Relaxed point defects in AlGaAs2 (P-4m2)

Each is one defect in a periodic cell, named by the atoms that it adds and removes. Nearby atoms may have rearranged, and its site needn't be the most stable one. Unless it was free, the lattice is the bulk crystal's, which may come from another functional.

One interstitial Ga atom (Al12As24Ga13, charge +1), relaxed in r2SCAN:
49
Lattice="-4.0131 -8.0262 -5.6681 4.0131 -8.0262 5.6681 -8.0262 4.0131 5.6681" pbc="T T T"
Ga -6.037 -6.035 -2.836
Ga -2 -10.233 -2.724
Ga -2.01 -5.844 -2.717
As -5.958 -4.004 -1.464
As -6.023 -8.026 -1.416
As -2.007 -8.045 -1.398
As -2.012 -12.182 -1.338
As -2.006 -3.891 -1.332
Al -7.937 -3.993 -0.082
Al -4.032 -8.025 0.004
Al -4.026 -3.998 0.037
As -0.012 -14.038 1.417
As -4.003 -10.036 1.389
As 0.003 -10.036 1.382
As -7.999 -6.042 1.405
As -4.007 -6.02 1.404
As -0.014 -6.028 1.395
As -8.009 -1.956 1.418
As -4.023 -1.995 1.419
As -0.014 -2.04 1.431
Ga -10.016 -4.022 1.497
Ga -6.018 -10.012 2.787
Ga -1.996 -10.014 2.805
Ga -5.997 -6.018 2.841
Ga -2.008 -6.023 2.833
Ga -6.007 -1.995 2.857
Ga -2.026 -2.01 2.854
As -6.005 -12.028 4.184
As -6.018 -8.031 4.237
As -2.006 -8.032 4.242
As 1.96 -8.037 4.214
As -6.011 -4.011 4.244
As -2.006 -4.022 4.251
As -6.026 0.01 4.258
Al -4.014 -8.002 5.641
Al 3.953 -8.037 5.584
Al -4.017 -0.013 5.649
Al -7.997 -8.032 5.667
Al -0.017 -8.035 5.663
Al -7.999 -4.017 5.66
Al -4.01 -4.008 5.658
Al -0.03 -4.039 5.695
Al -7.999 -0.008 5.685
As -4.016 -6.013 7.058
As -0.011 -6.047 7.083
As -4.02 -2.004 7.06
Ga -6.022 -6.001 8.463
Ga -2.015 -6.039 8.481
Ga -6.027 -2.044 8.464

One interstitial Al atom (Al13As24Ga12, charge +3), relaxed in r2SCAN:
49
Lattice="-4.0131 -8.0262 -5.6681 4.0131 -8.0262 5.6681 -8.0262 4.0131 5.6681" pbc="T T T"
Ga -2.023 -10.056 -2.81
Ga -6.147 -6.062 -2.719
Ga -2.014 -6.051 -2.686
As -2.029 -12.067 -1.425
As -6.007 -8.083 -1.403
As -2.005 -8.082 -1.378
As -5.98 -4.021 -1.416
As -1.998 -4.013 -1.385
Al -0.089 -11.977 0.013
Al -4.016 -8.044 0.015
Al -0.011 -8.035 0.035
Al -7.937 -4.112 0.016
Al -3.999 -4.054 0.026
Al -0.006 -4.045 0.031
Al -0.083 -0.109 0.01
As -0.018 -14.072 1.419
As -3.98 -10.052 1.404
As 0.001 -10.032 1.439
As -8.043 -6.075 1.439
As -3.978 -6.055 1.426
As -0.002 -6.039 1.422
As -0.001 -2.053 1.44
As -8.01 -2.033 1.432
As -3.999 -2.033 1.4
Ga -6.016 -10.051 2.71
Ga -5.999 -5.905 2.747
Ga -2.004 -10.038 2.842
Ga 1.99 -6.037 2.834
Ga -2.01 -2.052 2.84
Ga 1.987 -10.053 2.865
Ga -1.982 -6.028 2.857
Ga -5.873 -2.028 2.937
As -1.979 -8.043 4.248
As 1.987 -8.037 4.242
As -6.012 -12.065 4.271
As -6.021 -8.04 4.271
As -6.027 -4.04 4.298
As -2.006 -4.035 4.262
As -6.02 -0.013 4.292
Al -6.02 -10.047 5.686
Al 0.005 -8.055 5.674
Al -3.923 -7.971 5.679
Al -3.986 -4.027 5.672
Al -0.008 -4.016 5.659
Al -3.989 -0.032 5.677
As -4.04 -6.009 7.109
As 0.014 -6.028 7.06
As -4.045 -2.031 7.077
Ga -1.999 -6.166 8.417

As in place of one Al atom (Al23As49Ga24, charge +2), relaxed in r2SCAN:
96
Lattice="8.0262 0 -11.3362 4.0131 12.0393 -5.6681 8.0262 4.0131 11.3362" pbc="T T T"
As 10.044 8.037 -12.76
As 10.03 12.04 -12.724
As 14.054 12.045 -12.72
Al 12.043 8.028 -11.338
Al 12.04 12.034 -11.314
As 8.027 2.03 -9.9
As 8.031 5.999 -9.925
As 12.035 6.023 -9.928
As 8.022 10.03 -9.911
As 12.033 10.026 -9.922
As 16.056 14.058 -9.909
Ga 10.099 1.978 -8.482
Ga 10.037 6.016 -8.508
Ga 10.033 10.023 -8.499
Ga 14.037 10.03 -8.504
Ga 14.043 14.04 -8.501
As 6.033 4.007 -7.084
As 10.024 4.007 -7.095
As 6.038 8.007 -7.088
As 10.043 8.019 -7.082
As 14.044 8.023 -7.092
As 6.041 12.038 -7.106
As 10.006 12.038 -7.089
As 14.031 12.04 -7.087
Al 8.033 4.003 -5.664
Al 12.045 4.003 -5.681
Al 8.044 8.005 -5.67
Al 12.052 8.016 -5.669
As 4.015 12.036 -5.669
Al 12.025 12.031 -5.671
Al 16.03 12.025 -5.675
Al 8.054 12.032 -5.61
As 8.024 2.006 -4.251
As 4.019 6.04 -4.257
As 8.029 6.01 -4.254
As 8.047 10.012 -4.254
As 12.035 10.026 -4.262
As 16.05 10.028 -4.26
As 12.041 14.043 -4.269
As 16.035 14.032 -4.258
As 4.009 2.003 -4.244
As 12.047 6 -4.249
As 4.015 10.009 -4.235
Ga 14.077 6.078 -2.866
Ga 18.054 10.048 -2.856
Ga 14.041 10.051 -2.854
Ga 6.019 2.009 -2.831
Ga 6.025 6.02 -2.839
Ga 10.038 6.014 -2.838
Ga 10.054 10.028 -2.822
Ga 6.085 10.063 -2.812
Ga 14.025 14.044 -2.832
Ga 10.056 14.05 -2.831
Ga 17.994 14.072 -2.812
As 2.027 4.035 -1.415
As 6.038 4.017 -1.418
As 10.061 4.012 -1.421
As 14.033 4.013 -1.436
As 6.008 8.036 -1.432
As 10.029 8.019 -1.42
As 14.031 8.045 -1.423
As 10.033 12.046 -1.42
As 14.045 12.041 -1.418
Al 16.052 8.052 -0.066
Al 4.038 4.025 -0.004
Al 8.045 4.015 -0.001
Al 8.023 8.032 -0.011
Al 12.026 8.031 -0.008
Al 8.053 12.036 0.019
Al 12.039 12.02 -0.019
Al 16.046 12.029 -0.012
Al 12.014 4.012 0.055
As 4.032 2.019 1.411
As 8.023 6.026 1.402
As 12.023 6.032 1.415
As 8.017 10.028 1.415
As 12.041 10.03 1.408
As 12.038 14.039 1.386
Ga 6.018 6.021 2.82
Ga 10.01 6.02 2.841
Ga 10.031 10.012 2.813
Ga 14.044 10.012 2.816
Ga 10.061 13.983 2.806
Ga 14.018 13.981 2.804
Ga 13.985 5.993 2.859
As 6.016 4.02 4.247
As 10.013 12.022 4.248
As 10.031 4.013 4.251
As 10.033 8.029 4.251
Al 8.021 4.01 5.645
Al 8.022 8.038 5.644
Al 12.039 12.008 5.598
Al 12.018 4.009 5.675
Al 12.032 8.027 5.659
As 8.031 6.022 7.053
Ga 10.007 6.084 8.475

As in place of one Ga atom (Al24As49Ga23, charge +2), relaxed in r2SCAN:
96
Lattice="8.0262 0 -11.3362 4.0131 12.0393 -5.6681 8.0262 4.0131 11.3362" pbc="T T T"
As 10.03 8.024 -12.752
As 10.017 12.03 -12.752
As 14.049 12.012 -12.744
Al 8.048 4.061 -11.366
Al 12.035 8.039 -11.353
Al 11.983 12.061 -11.318
As 8.003 2.005 -9.929
As 8.005 6.03 -9.929
As 12.06 6.036 -9.925
As 8.021 10.031 -9.93
As 12.053 10.043 -9.931
As 16.061 14.049 -9.893
Ga 10.029 6.061 -8.569
As 10.034 2.004 -8.502
Ga 10.022 10.029 -8.518
Ga 14.049 10.039 -8.498
Ga 14.05 14.045 -8.476
As 6.006 4.033 -7.083
As 10.031 4.046 -7.073
As 6.017 8.034 -7.086
As 10.038 8.018 -7.08
As 14.048 8.035 -7.082
As 6.018 12.042 -7.105
As 10.03 12.047 -7.072
As 14.043 12.038 -7.075
Al 8.02 8.005 -5.685
Al 12.049 8.02 -5.673
Al 4.038 11.985 -5.693
Al 8.001 11.974 -5.697
Al 12.04 12.027 -5.662
Al 16.048 12.032 -5.665
Al 7.97 3.989 -5.645
Al 12.095 3.984 -5.649
As 4.007 2.008 -4.265
As 4.008 6.019 -4.26
As 8.04 6.011 -4.257
As 12.023 6.008 -4.27
As 3.991 10.017 -4.26
As 8.049 10.009 -4.258
As 12.052 10.022 -4.253
As 16.049 10.026 -4.261
As 12.02 14.041 -4.26
As 16.039 14.042 -4.259
As 8.031 2.006 -4.235
Ga 14.046 6.014 -2.854
Ga 6.02 9.987 -2.905
Ga 18.052 10.045 -2.854
Ga 6 2.007 -2.84
Ga 6.007 6.015 -2.846
Ga 10.038 6.015 -2.827
Ga 10.057 10.013 -2.833
Ga 14.06 10.029 -2.829
Ga 10.071 14.046 -2.772
Ga 14.036 14.042 -2.833
Ga 18.034 14.033 -2.839
As 2.006 4.017 -1.436
As 6.014 4.007 -1.401
As 10.033 4.019 -1.406
As 14.05 4.036 -1.4
As 6.029 8.039 -1.412
As 10.038 8.022 -1.409
As 14.052 8.007 -1.409
As 10.051 12.024 -1.411
As 14.043 12.039 -1.417
Al 8.026 4.013 0.004
Al 12.04 4.004 0.004
Al 3.987 4.065 -0.025
Al 8.038 8.025 -0.001
Al 12.046 8.024 -0.003
Al 12.056 12.036 0.009
Al 16.048 12.048 -0.016
Al 8.085 12.066 0.022
As 4.038 2 1.402
As 8.042 6.019 1.41
As 12.054 6.017 1.402
As 8.01 10.042 1.395
As 12.031 10.027 1.405
As 12.033 14.049 1.407
Ga 6.046 6.039 2.833
Ga 10.046 6.024 2.838
Ga 10.027 10.044 2.821
Ga 14.023 10.047 2.827
Ga 14.04 14.036 2.813
Ga 13.999 6.023 2.89
Ga 10.058 14.045 2.859
As 10.035 4.014 4.245
As 10.03 8.039 4.242
As 6.036 4.033 4.255
As 10.025 12.037 4.258
Al 8.046 4.013 5.669
Al 12.023 4.009 5.67
Al 8.031 8.027 5.657
Al 12.021 8.03 5.666
Al 12.035 12.022 5.652
As 8.021 6.022 7.07
Ga 10.024 6.022 8.478

Ga in place of one As atom (Al24As47Ga25, charge -2), relaxed in r2SCAN:
96
Lattice="8.0262 0 -11.3362 4.0131 12.0393 -5.6681 8.0262 4.0131 11.3362" pbc="T T T"
Ga 10.059 10.054 -14.158
As 10.035 8.03 -12.758
As 14.059 12.045 -12.739
As 10.014 12.051 -12.732
Al 12.037 12.026 -11.361
Al 8.026 0.024 -11.308
Al 8.036 3.988 -11.316
Al 8.035 8.031 -11.337
Al 12.03 8.012 -11.332
Al 8.035 12.033 -11.332
Ga 8.022 2.01 -9.991
As 16.038 14.032 -9.952
As 8.022 6.045 -9.941
As 12.014 6.005 -9.918
As 8.027 10.032 -9.933
As 12.035 10.028 -9.923
Ga 6.128 1.993 -8.58
Ga 9.916 2.008 -8.575
Ga 6.043 5.993 -8.49
Ga 10 5.995 -8.494
Ga 6.037 10.036 -8.509
Ga 10.026 10.029 -8.503
Ga 14.041 10.025 -8.509
As 6.005 3.995 -7.073
As 10.053 4.006 -7.066
As 6.022 8.026 -7.09
As 10.028 8.023 -7.081
As 14.041 8.022 -7.077
As 6.016 12.016 -7.088
As 10.025 12.049 -7.089
As 14.048 12.046 -7.092
Al 4.028 4.007 -5.67
Al 8.026 4.019 -5.696
Al 12.029 4.028 -5.664
Al 4.02 8.014 -5.673
Al 8.019 8.031 -5.667
Al 12.03 8.024 -5.666
Al 16.057 12.042 -5.673
Al 8.013 12.064 -5.667
Al 12.033 12.05 -5.687
As 4.002 2.004 -4.256
As 8.019 2.006 -4.276
As 4.02 6.015 -4.275
As 8.021 6.019 -4.259
As 4.009 10.001 -4.275
As 8.005 10.043 -4.258
As 12.019 10.049 -4.277
As 16.054 10.035 -4.261
As 12.068 14.05 -4.26
As 16.075 14.054 -4.261
As 12.058 6.028 -4.238
Ga 6.016 2.01 -2.854
Ga 10.022 2.011 -2.86
Ga 14.025 10.029 -2.855
Ga 2.014 2.008 -2.802
Ga 2.033 6.024 -2.848
Ga 6.014 6.024 -2.839
Ga 10.03 6.03 -2.845
Ga 14.056 6.029 -2.794
Ga 10.013 10.037 -2.847
Ga 5.989 10.052 -2.83
Ga 14.072 14.05 -2.839
As 2.01 4.05 -1.431
As 6.015 4.015 -1.419
As 10.036 4.018 -1.424
As 14.051 3.989 -1.425
As 6.011 8.032 -1.411
As 10.033 8.035 -1.411
As 14.052 8.067 -1.418
As 10.032 12.044 -1.418
As 14.048 12.04 -1.42
Al 4.001 3.99 -0.001
Al 8.026 4.01 -0.016
Al 12.051 4.031 -0.006
Al 8.019 8.017 -0.004
Al 12.052 8.001 0.002
Al 8.012 12.01 -0.009
Al 12.04 12.031 -0.004
As 4.017 2.01 1.438
As 7.999 6.011 1.41
As 12.026 6.014 1.433
As 8.04 10.016 1.425
As 12.054 10.022 1.412
As 12.037 14.041 1.412
Ga 6.026 2.006 2.801
Ga 5.993 6.012 2.827
Ga 10.023 6.013 2.808
Ga 10.051 10.018 2.84
Ga 10.005 14.053 2.816
As 10.034 12.04 4.246
As 6.016 4.008 4.255
As 10.032 4.019 4.257
As 10.034 8.013 4.26
Al 8.024 4.013 5.669
Al 8.028 8.016 5.672
As 8.029 6.016 7.096
